Relaxed structures from a DFT study of these cases:
- solid W(C5H4tBu)2O; molecular crystal, 2 formula units per primitive cell, hypothetical packing copied from the Mo analogue
- gaseous W(C5H4tBu)2O; 2 formula units per primitive cell, hypothetical packing copied from the Mo analogue

They can include metastable forms, forms that only their symmetry keeps from distorting, and reference structures, such as a clean host or a free molecule. Many lattices were held, and may come from another functional.

The crystal (WC18H26O), relaxed in rev-vdW-DF2 with the lattice free:
{"group": "C2/c", "cell": {"a": 15.155, "b": 6.299, "c": 17.386, "beta": 103.09}, "sites": [["C", "8f", 0.0097, 0.4845, 0.6605], ["C", "8f", 0.0372, 0.1516, 0.8849], ["C", "8f", 0.0418, 0.2871, 0.6347], ["C", "8f", 0.082, 0.4645, 0.8377], ["C", "8f", 0.1122, 0.2559, 0.8643], ["C", "8f", 0.1242, 0.3638, 0.5306], ["C", "8f", 0.1314, 0.2553, 0.6114], ["C", "8f", 0.1512, 0.0179, 0.6045], ["C", "8f", 0.209, 0.3578, 0.6724], ["H", "8f", 0.0375, 0.0119, 0.405], ["H", "8f", 0.0502, 0.3757, 0.1814], ["H", "8f", 0.0672, 0.2989, 0.4859], ["H", "8f", 0.0987, 0.0604, 0.059], ["H", "8f", 0.1129, 0.4639, 0.0343], ["H", "8f", 0.1217, 0.4151, 0.316], ["H", "8f", 0.1547, 0.0629, 0.1614], ["H", "8f", 0.1809, 0.1951, 0.8725], ["H", "8f", 0.1869, 0.34, 0.5095], ["H", "8f", 0.1968, 0.4714, 0.1793], ["H", "8f", 0.2161, 0.2816, 0.7305], ["H", "8f", 0.2165, 0.0035, 0.0874], ["H", "8f", 0.2265, 0.1578, 0.3463], ["O", "4e", 0, 0.0924, 0.25], ["W", "4e", 0, 0.1867, 0.75]]}

A free molecule (18 C, 26 H, 1 O and 1 W atoms), relaxed in rev-vdW-DF2:
46
pbc="F F F"
H -1.113 1.791 4.339
H -1.9 3.364 4.035
H -2.757 1.845 3.655
H 0.885 2.557 2.942
H 0.634 3.077 1.249
H 0.076 4.101 2.604
H -3.139 2.738 1.302
H -2.19 4.203 1.634
H -1.75 3.14 0.261
H 0.1 -1.354 -4.147
H -0.28 -3.078 -3.947
H -1.067 -1.857 -2.899
H 2.589 -1.769 -3.813
H 3.162 -2.724 -2.421
H 2.233 -3.516 -3.724
H 1.491 -3.638 -0.717
H -0.247 -3.253 -0.887
H 0.545 -4.384 -2.022
H -2.188 -2.08 0.672
H 0.275 -2.174 1.781
H 1.601 2.348 -1.222
H 2.539 0.893 0.854
H -3.015 0.492 0.748
H 0.936 0.28 2.594
H 0.579 0.618 -3.029
H 2.171 -1.695 0.315
O -1.558 0.709 -1.458
C -1.774 2.34 3.65
C 0.187 3.062 2.256
C -2.121 3.156 1.297
C -0.128 -2.133 -3.403
C 2.329 -2.593 -3.13
C 0.681 -3.458 -1.442
C -1.183 2.369 2.224
C 1.011 -2.291 -2.385
C -1.63 -1.231 1.058
C -0.349 -1.286 1.702
C 1.555 1.266 -1.128
C 2.105 0.487 -0.058
C -2.086 0.117 1.165
C -0.009 0.004 2.132
C 1.08 0.341 -2.107
C 1.914 -0.871 -0.348
C -1.048 0.934 1.749
C 1.206 -1.006 -1.601
W -0.35 0.16 -0.328

A free molecule (18 C, 26 H, 1 O and 1 W atoms), relaxed in rev-vdW-DF2:
46
pbc="F F F"
H -3.08 -3.225 -2.225
H -3.976 -2.523 -0.848
H -3.331 -1.46 -2.127
H -0.801 -1.095 -2.341
H 0.309 -1.939 -1.224
H -0.604 -2.858 -2.457
H -2.391 -3.79 0.682
H -1.412 -4.374 -0.681
H -0.633 -3.448 0.638
H 0.834 2.607 -1.888
H 1.984 1.649 -2.846
H 0.662 0.83 -1.964
H 2.801 3.627 -0.602
H 3.986 2.57 0.209
H 3.941 2.657 -1.574
H 3.811 0.045 -0.016
H 2.378 -0.693 -0.776
H 3.613 0.126 -1.781
H -2.61 0.482 3.111
H -2.313 2.182 1.013
H -0.647 2.929 2.776
H 1.045 1.172 3.947
H -2.227 -2.019 2.182
H -1.756 0.715 -1.184
H -0.065 3.081 0.182
H 2.643 0.172 1.988
O 0.637 -1.495 1.393
C -3.129 -2.367 -1.535
C -0.653 -2.014 -1.75
C -1.543 -3.539 0.025
C 1.388 1.655 -1.919
C 3.32 2.657 -0.664
C 3.07 0.162 -0.823
C -1.802 -2.241 -0.754
C 2.309 1.49 -0.701
C -2.342 0.215 2.093
C -2.24 1.099 0.977
C 0.163 2.399 2.276
C 0.988 1.395 2.885
C -2.225 -1.119 1.574
C -1.878 0.329 -0.175
C 0.469 2.474 0.912
C 1.879 0.931 1.853
C -1.957 -1.065 0.192
C 1.511 1.53 0.589
W -0.122 0.083 1.356
